Relaxed structures: amorphous Zr43Ta34Hf23 oxide

A learned potential made each cell by melting and quenching, and DFT then relaxed it at 0 K.

A cell of the glass, with its volume free (Hf7O67Ta10Zr14), relaxed in r2SCAN+rVV10:
98
Lattice="10.8199 0 0 0 10.8199 0 0 0 10.8199" pbc="T T T"
Zr 8.351 6.932 0.294
O 8.956 10.202 0.596
Zr 3.232 10.434 0.633
O 1.948 4.183 0.864
O 4.082 6.354 0.895
O 4.621 3.89 1
Hf 9.071 3.625 1.072
O 6.782 0.374 1.218
O 1.622 0.749 1.239
O 7.108 3.704 1.152
Hf 0.626 8.288 1.311
O 7.113 8.392 1.308
Ta 5.852 5.305 1.494
O 9.857 1.75 1.64
Zr 5.589 2.118 1.659
O 4.159 0.846 1.919
O 10.407 5.024 1.867
O 2.777 8.962 1.955
O 1.578 6.731 2.148
O 7.797 6.035 2.235
Hf 8.48 0.378 2.361
Ta 1.422 4.684 2.53
O 0.057 9.873 2.504
O 9.842 7.587 2.69
Ta 0.724 1.05 2.804
Hf 3.484 7.284 2.783
O 5.436 6.649 2.927
O 1.121 2.877 3.034
O 7.112 1.737 3.181
O 8.794 3.721 3.184
O 3.16 5.227 3.336
Zr 7.054 7.919 3.291
O 5.854 4.089 3.354
O 8.113 9.641 3.496
Zr 9.435 5.7 3.661
O 9.885 0.597 4.06
O 5.637 8.982 4.156
Hf 9.966 9.102 4.244
O 1.772 0.521 4.318
Ta 7.333 3.265 4.361
O 0.461 5.086 4.378
O 8.41 7.276 4.812
O 3.56 7.645 4.836
O 3.125 3.012 4.93
Zr 4.305 4.657 4.942
O 0.771 8.253 4.943
O 8.233 4.819 5.279
O 4.587 0.37 5.587
O 0.013 2.753 5.621
O 5.695 3.054 5.555
O 7.864 1.842 5.689
Zr 2.768 1.354 5.813
O 5.759 5.844 5.769
Zr 4.932 9.083 5.947
O 2.663 5.351 6.103
O 9.397 9.844 6.149
Zr 9.92 1.068 6.163
Ta 0.901 4.338 6.249
Zr 1.976 7.398 6.196
Ta 7.467 6.287 6.516
Ta 6.073 1.385 6.567
O 0.311 6.099 6.665
O 6.641 10.431 6.833
O 6.553 8.01 6.916
O 3.071 9.058 7.038
O 1.224 0.636 7.264
O 2.003 3.046 7.28
O 4.32 1.778 7.593
O 8.933 7.222 7.63
Zr 8.23 9.161 7.787
O 9.29 1.677 7.927
O 10.451 4.241 7.91
O 7.47 5.004 7.851
O 6.697 2.462 8.086
O 1.036 7.81 8.082
Zr 8.653 3.555 8.594
Zr 1.425 9.64 8.552
O 10.196 9.978 8.722
Ta 1.838 1.925 8.85
Hf 10.733 6.216 8.786
Ta 5.023 2.854 9.057
O 4.8 4.694 9.094
O 7.606 10.705 9.223
O 2.718 0.324 9.41
O 1.692 5.631 9.371
O 7.698 8.276 9.697
O 0.332 1.934 9.847
O 3.117 2.958 9.761
Zr 9.476 0.649 9.929
O 9.194 5.02 10.167
O 8.54 2.452 10.281
Hf 3.242 5.027 10.426
O 5.47 1.777 10.454
O 1.559 9.198 10.539
O 4.974 9.642 10.549
O 10.333 7.36 10.619
Ta 6.812 9.759 10.736
O 6.609 5.986 10.765

A cell of the glass, with its volume free (Hf7O70Ta12Zr13), relaxed in r2SCAN+rVV10:
102
Lattice="11.1483 0 0 0 11.1483 0 0 0 11.1483" pbc="T T T"
O 9.187 5.298 0.063
O 10.894 3.108 0.187
O 4.386 0.488 0.385
Zr 5.849 5.172 0.4
Hf 2.285 6.278 0.529
O 0.359 7.385 0.518
O 6.74 0.962 0.751
Ta 8.847 3.239 0.891
Hf 8.562 10.982 1.019
Ta 2.53 0.164 1.11
O 7.025 3.521 1.248
O 3.062 2.139 1.439
Hf 5.219 2.248 1.432
Ta 10.217 6.23 1.45
O 0.731 5.233 1.532
O 6.811 6.454 1.488
O 1.304 9.794 1.528
O 0.872 1.131 1.622
Zr 1.343 3.201 1.67
O 7.161 9.777 1.667
O 9.214 1.657 1.832
O 9.25 7.843 1.817
O 4.893 4.263 2.255
O 9.428 4.536 2.325
O 3.116 6.439 2.272
Zr 7.209 8.075 2.491
O 3.472 10.675 2.631
O 9.71 10.405 2.692
O 5.227 8.049 3.114
O 2.26 4.039 3.315
Zr 11.072 0.575 3.402
O 10.678 6.527 3.408
O 4.927 1.727 3.499
O 0.119 2.875 3.547
Hf 3.846 5.172 3.618
Zr 10.251 8.593 3.677
O 2.015 1.126 4.199
Zr 10.109 4.619 4.232
O 8.295 8.412 4.24
Ta 3.92 0.402 4.28
O 0.489 9.974 4.364
Ta 4.733 8.555 4.783
O 5.354 10.359 4.753
Zr 1.664 2.952 5.066
O 8.58 5.782 5.094
O 2.984 9.286 5.081
O 10.219 1.086 5.226
O 8.872 3.336 5.179
O 4.095 6.613 5.265
O 3.42 3.881 5.402
O 5.919 4.709 5.537
O 10.458 8.116 5.662
O 0.396 4.552 5.753
O 6.207 7.911 5.842
O 3.877 1.169 6.149
Ta 7.728 4.399 6.215
Hf 8.45 7.655 6.184
Zr 1.241 9.097 6.23
Zr 4.857 3.012 6.541
O 1.327 1.671 6.812
O 6.836 2.642 6.785
Ta 5.257 6.369 6.865
Ta 10.639 0.974 7
O 1.592 7.296 7.013
O 7.171 6.186 7.315
O 11.116 10.385 7.274
Zr 0.433 5.803 7.414
O 8.279 9.128 7.417
O 9.65 6.473 7.529
O 2.487 9.984 7.681
O 4.633 4.822 7.824
O 9.019 0.514 8.027
O 8.479 4.132 7.971
O 4.478 7.632 7.961
Hf 2.887 0.837 8.086
O 4.115 2.451 8.288
O 10.531 2.494 8.351
O 1.755 4.479 8.374
Hf 7.974 2.127 8.506
O 4.388 10.967 8.973
Zr 9.221 9.52 9.06
O 6.407 1.229 9.153
O 11.119 8.706 9.213
Zr 3.674 9.011 9.216
O 10.692 5.119 9.277
Ta 8.702 5.818 9.285
O 1.916 2.058 9.505
Zr 3.578 4.004 9.528
Ta 0.502 3.397 9.587
O 8.65 7.606 9.721
O 6.972 5.275 9.889
O 8.551 2.618 10.314
O 7.785 10.396 10.281
O 5.285 9.179 10.386
O 2.123 10.555 10.427
Ta 5.874 11.023 10.381
O 2.422 7.99 10.486
O 4.065 5.779 10.655
O 4.905 3.282 10.856
O 2.038 4.256 10.946
Ta 0.716 9.197 10.887
O 10.217 10.257 11.043

A cell of the glass, with its volume free (Hf8O69Ta10Zr14), relaxed in r2SCAN+rVV10:
101
Lattice="10.7084 0 0 0 10.7084 0 0 0 10.7084" pbc="T T T"
O 9.207 3.067 0.069
Ta 8.327 4.77 0.141
O 10.428 7.64 0.141
O 9.334 10.017 0.141
O 2.627 2.692 0.233
Zr 0.649 9.995 0.203
O 2.599 0.008 0.293
Ta 4.026 1.379 0.261
Zr 4.932 6.911 0.424
O 4.06 4.838 0.776
O 6.546 5.672 0.771
Zr 8.914 1.25 1.007
O 3.736 8.352 1.074
O 0.673 3.651 1.488
O 7.29 3.595 1.615
O 9.257 5.492 1.639
O 0.12 0.762 1.681
O 4.82 2.613 1.711
Hf 2.251 4.767 1.846
O 4.409 0.329 1.923
O 8.41 8.048 1.883
O 1.2 9.023 1.97
O 7.558 0.195 2.087
Ta 5.585 4.418 2.177
Ta 3.027 9.65 2.194
O 4.718 6.245 2.509
O 9.306 2.477 2.642
O 1.494 6.395 2.62
Zr 10.324 7.439 2.66
O 5.963 8.612 2.887
Zr 0.578 2.145 3.105
O 2.254 0.73 3.248
Ta 7.648 9.392 3.18
Zr 8.66 4.297 3.314
O 2.286 3.46 3.445
Zr 3.987 1.821 3.538
O 9.705 9.292 3.527
O 6.812 5.213 3.58
O 3.39 8.85 3.836
O 4.613 3.818 3.937
O 9.552 6.188 4.024
Hf 5.836 6.996 4.128
O 5.514 1.036 4.466
O 10.276 3.908 4.516
O 7.666 7.803 4.544
O 10.506 1.204 4.769
Zr 2.496 7.369 4.821
O 7.63 10.327 4.947
O 7.931 2.671 4.964
O 0.551 7.893 4.971
O 4.082 6.042 5.112
O 1.654 5.522 5.249
Zr 10.686 9.945 5.224
Ta 3.062 4.197 5.456
Ta 6.848 1.307 5.735
O 3.343 2.189 5.672
Hf 10.403 5.887 5.848
O 5.503 8.099 5.799
Hf 9.786 2.693 6.094
O 1.311 3.308 6.167
O 1.733 10.462 6.332
Zr 7.571 8.643 6.388
O 6.206 5.473 6.66
O 8.857 7.036 6.707
O 2.835 7.816 6.729
O 9.449 9.774 6.688
O 9.264 4.514 6.902
O 5.783 2.271 6.967
Ta 2.021 1.652 7.097
Zr 4.723 6.775 7.223
O 8.324 1.626 7.279
O 3.594 4.644 7.256
O 6.442 10.423 7.263
O 0.107 1.483 7.419
O 0.535 6.467 7.739
Hf 7.765 5.704 7.78
O 6.543 7.604 7.992
Zr 2.409 9.346 8.071
O 3.016 0.632 8.374
O 4.38 8.774 8.523
Zr 9.451 0.231 8.556
O 1.921 3.065 8.602
Zr 6.63 2.227 8.755
O 8.086 9.271 8.822
O 0.499 9.745 8.831
Ta 6.037 9.524 8.937
O 7.363 4.072 9.106
O 4.478 6.081 9.268
Hf 3.504 4.238 9.362
Ta 0.733 6.566 9.556
O 2.053 7.922 9.591
O 4.866 2.81 9.704
O 8.241 6.43 9.692
O 7.916 1.092 9.781
O 10.19 4.95 9.8
O 5.367 0.38 9.863
O 10.687 1.248 9.985
Hf 0.545 3.181 10.218
O 1.891 5.192 10.341
Hf 8.387 8.223 10.592
O 6.323 8.433 10.594

A cell of the glass, with its volume free (Hf7O67Ta10Zr14), relaxed in r2SCAN+rVV10:
98
Lattice="10.7684 0 0 0 10.7684 0 0 0 10.7684" pbc="T T T"
O 0.074 0.514 0.007
O 8.535 2.097 0.095
Ta 1.344 2.364 0.201
O 1.766 9.251 0.289
O 5.542 2.011 0.378
O 2.978 3.367 0.597
O 5.614 4.717 0.572
O 7.55 7.177 0.699
O 2.694 0.864 1.034
O 4.762 6.986 0.961
O 9.681 9.08 0.982
O 8.216 4.267 1.132
O 6.929 10.384 1.087
O 9.995 6.273 1.17
Ta 2.749 7.631 1.187
Hf 6.105 8.593 1.424
Ta 4.11 2.104 1.524
Zr 0.426 10.084 1.67
O 4.054 9.061 1.907
O 9.136 0.574 2.04
O 0.448 2.425 1.965
Hf 9.134 2.69 2.126
O 2.922 5.994 2.179
Ta 4.807 5.398 2.31
Ta 8.502 5.909 2.33
O 1.361 8.197 2.52
O 6.588 5.979 2.747
O 5.045 0.761 2.857
O 4.677 3.525 2.859
Zr 7.252 0.269 3.169
O 7.41 2.335 3.158
O 2.934 1.76 3.314
O 6.776 8.997 3.262
Zr 3.307 10.392 3.306
O 8.958 4.438 3.507
O 9.004 7.275 3.569
O 1.204 10.523 3.565
O 4.526 6.165 4.09
Hf 1.111 2.208 4.19
O 9.81 2.078 4.295
O 0.895 4.154 4.427
O 8.655 10.399 4.472
Hf 1.169 8.355 4.578
O 3.175 8.748 4.639
Zr 4.703 2.088 4.703
Zr 8.155 3.17 5.043
Zr 8.184 8.488 4.96
O 6.279 0.782 5.107
O 3.64 0.253 5.299
O 0.986 6.569 5.358
O 2.787 2.943 5.484
O 6.108 3.359 5.545
O 6.352 7.844 5.51
O 10.299 8.969 5.609
Ta 5.039 6.614 5.825
O 0.903 1.191 5.978
Ta 1.787 4.8 5.96
Zr 9.793 0.312 6.165
O 3.683 5.112 6.315
O 8.746 4.406 6.534
O 8.906 7.124 6.49
O 8.371 1.725 6.558
Ta 3.521 9.529 6.58
O 1.688 8.82 6.686
O 6.257 5.485 6.786
O 4.598 1.917 6.915
O 7.845 9.797 6.897
O 4.08 7.748 6.992
Hf 6.532 1.076 7.185
Zr 2.438 1.91 7.333
O 1.153 3.668 7.3
Zr 0.091 7.517 7.313
O 5.288 10.039 7.422
Hf 5.046 3.906 7.526
Ta 8.147 5.766 7.633
O 1.509 6.08 7.696
O 2.754 10.625 7.99
O 10.364 10.688 8.038
O 6.941 7.304 8.303
O 6.471 2.828 8.445
O 3.354 3.355 8.529
Ta 6.817 9.231 8.497
O 9.664 6.247 8.726
O 4.462 5.497 8.911
O 7.111 0.326 9.086
O 0.243 8.353 9.143
O 1.588 1.57 9.236
Zr 2.292 5.016 9.209
Hf 1.1 10.246 9.224
O 7.341 5.075 9.331
O 8.419 9.055 9.6
Zr 5.85 6.427 9.967
O 5.686 8.606 10.04
O 0.808 3.968 10.205
O 2.357 6.673 10.4
Zr 6.97 3.342 10.465
Zr 9.515 7.476 10.456
Zr 8.575 0.054 10.755

A cell of the glass, with its volume free (Hf7O70Ta12Zr13), relaxed in r2SCAN+rVV10:
102
Lattice="10.9033 0 0 0 10.9033 0 0 0 10.9033" pbc="T T T"
O 6.373 7.025 0.225
O 2.088 10.598 0.438
Hf 6.122 2.229 0.586
Zr 8.592 10.722 0.564
O 10.392 9.845 1.132
Zr 2.888 2.295 1.198
O 4.181 6.379 1.324
O 8.142 8.798 1.384
O 9.168 3.918 1.462
Hf 10.024 7.857 1.502
O 6.804 0.533 1.556
O 4.649 3.353 1.594
O 0.54 6.075 1.572
Zr 3.61 9.661 1.623
O 0.743 2.178 1.65
Ta 0.171 4.098 1.652
O 2.216 4.215 1.811
Zr 6.769 7.421 2.144
O 2.189 8.284 2.105
Hf 2.576 6.197 2.335
O 3.721 0.81 2.418
O 6.557 5.319 2.414
O 9.168 0.618 2.545
O 6.887 2.79 2.58
O 5.292 8.713 2.578
O 8.779 6.495 2.719
Ta 5.253 4.144 3.228
Hf 8.339 4.391 3.227
Ta 7.514 1.091 3.41
Zr 10.893 1.578 3.476
O 10.759 3.814 3.478
O 10.432 8.298 3.558
O 1.249 10.893 3.624
O 3.881 5.275 3.813
Hf 1.438 8.932 3.948
O 3.474 9.683 4.005
O 6.916 10.381 4.038
O 8.956 2.338 4.236
O 7.057 7.698 4.245
O 1.9 2.289 4.279
O 2.187 6.96 4.279
O 4.692 2.548 4.4
Zr 3.318 0.817 4.504
O 6.604 4.26 4.634
Zr 5.488 9.074 4.638
Zr 8.991 7.243 4.696
O 9.051 5.201 4.886
O 7.06 1.632 5.382
O 4.635 7.438 5.649
O 10.813 1.431 5.669
Ta 3.203 6.071 5.707
O 2.036 4.537 5.761
O 10.609 6.585 5.928
O 1.283 9.172 5.909
O 4.713 10.617 5.967
Ta 1.339 2.861 6.107
Zr 5.784 3.125 6.122
Ta 8.942 1.891 6.267
O 3.009 1.799 6.537
O 10.355 3.641 6.502
O 4.764 5.042 6.493
O 7.873 6.33 6.583
O 6.586 8.867 6.617
O 7.799 3.479 6.848
O 9.542 8.626 6.795
O 8.606 0.166 6.852
Ta 9.463 5.277 6.914
O 2.231 6.919 7.065
Ta 0.564 7.993 7.145
Hf 5.997 6.823 7.194
Ta 5.09 9.872 7.745
O 1.423 2.95 8.023
Ta 8.216 9.41 7.967
O 5.846 2.527 8.123
O 9.307 2.152 8.321
O 10.655 6.268 8.274
O 4.692 8.1 8.287
O 3.7 10.708 8.607
O 8.642 4.7 8.728
O 7.581 7.69 8.673
O 0.816 8.998 8.671
O 6.605 10.433 8.659
Zr 3.036 1.63 8.783
Ta 7.557 2.976 8.899
O 5.721 5.845 8.918
O 1.199 0.623 8.999
Zr 0.121 2.347 9.547
O 9.13 9.778 9.568
Zr 7.65 6.093 9.956
O 2.504 6.241 10.031
Hf 0.546 6.22 10.125
O 7.631 1.535 10.229
Zr 4.385 6.98 10.242
O 2.11 2.581 10.324
O 6.865 3.919 10.443
Ta 0.592 10.09 10.359
O 0.12 4.211 10.501
O 4.423 1.675 10.599
O 10.276 0.852 10.659
O 9.359 6.599 10.876
O 0.542 8.112 10.88
O 4.252 8.864 10.88

A cell of the glass, with its volume free (Hf8O67Ta10Zr13), relaxed in r2SCAN+rVV10:
98
Lattice="10.926 0 0 0 10.926 0 0 0 10.926" pbc="T T T"
Zr 0.749 10.418 0.105
Zr 2.148 2.353 0.182
O 6.835 6.304 0.159
O 0.464 8.318 0.202
O 6.244 3.196 0.484
O 9.452 6.99 0.684
O 3.671 7.397 0.817
Zr 10.67 5.084 1.034
Hf 8.276 2.915 1.127
O 1.096 3.682 1.133
O 1.501 6.353 1.259
O 1.69 0.723 1.467
Zr 7.516 7.161 1.738
O 6.535 8.907 1.657
O 3.871 10.098 1.67
O 3.52 2.292 1.835
O 9.529 1.674 1.949
O 0.005 9.905 2.034
O 8.904 4.631 2.067
O 4.316 5.073 2.204
Hf 0.148 7.866 2.25
Zr 5.132 3.328 2.534
Ta 3.273 6.728 2.673
Ta 3.231 0.585 2.836
O 9.138 8.015 2.884
O 7.125 3.134 2.972
O 5.18 0.865 3.088
O 10.804 5.925 3.116
O 1.944 8.066 3.084
Zr 5.506 9.662 3.142
Zr 10.587 0.657 3.202
O 6.814 6.104 3.347
O 4.64 7.721 3.517
O 1.691 1.114 3.991
Zr 8.115 4.661 4.019
O 2.458 5.537 4.033
O 9.15 10.495 4.201
O 3.677 10.263 4.393
O 4.609 3.312 4.54
O 6.869 8.876 4.487
O 10.142 1.816 4.817
Hf 8.824 8.546 4.751
Zr 0.46 5.568 5.019
O 0.006 7.76 5.167
O 9.681 4.514 5.279
O 8.279 6.637 5.271
Zr 6.104 7.039 5.344
O 1.462 3.646 5.403
O 7.405 1.474 5.632
Ta 3.334 4.499 5.599
O 4.589 5.832 5.684
O 7.01 4.321 5.78
O 0.34 10.625 5.82
Hf 0.951 1.769 5.891
Hf 9.054 0.523 6.114
Hf 5.911 2.562 6.113
O 5.051 8.632 6.238
O 4.735 0.904 6.328
Ta 3.885 9.992 6.378
O 2.094 5.715 6.642
Ta 0.375 8.943 6.62
O 9.284 9.332 6.587
O 2.27 8.988 6.705
O 3.835 3.347 7.022
Zr 8.509 5.396 7.084
O 2.24 0.946 7.173
O 10.598 5.876 7.152
O 6.815 6.739 7.247
O 10.359 1.612 7.345
O 8.019 0.212 7.985
O 8.626 3.727 8.137
Hf 3.777 1.488 8.208
O 5.838 2.395 8.312
Ta 1.126 5.436 8.311
O 4.268 10.409 8.27
O 0.102 8.363 8.45
O 0.897 3.661 8.751
O 8.743 6.562 8.886
O 5.66 5.226 8.999
Zr 9.94 2.572 9.099
O 2.69 6.294 9.149
Hf 6.546 7.082 9.26
O 5.058 8.276 9.583
Ta 5.463 3.601 9.711
Ta 7.95 10.726 9.735
O 3.634 3.324 9.834
O 7.873 8.686 9.765
O 0.279 6.18 9.928
Ta 9.727 7.872 9.857
O 3.368 0.859 10.134
O 0.551 1.362 10.172
O 2.388 9.285 10.218
O 8.518 1.559 10.344
O 9.778 9.998 10.252
Zr 4.418 9.945 10.394
O 6.222 10.907 10.418
Ta 2.187 7.369 10.603
O 9.579 3.84 10.743
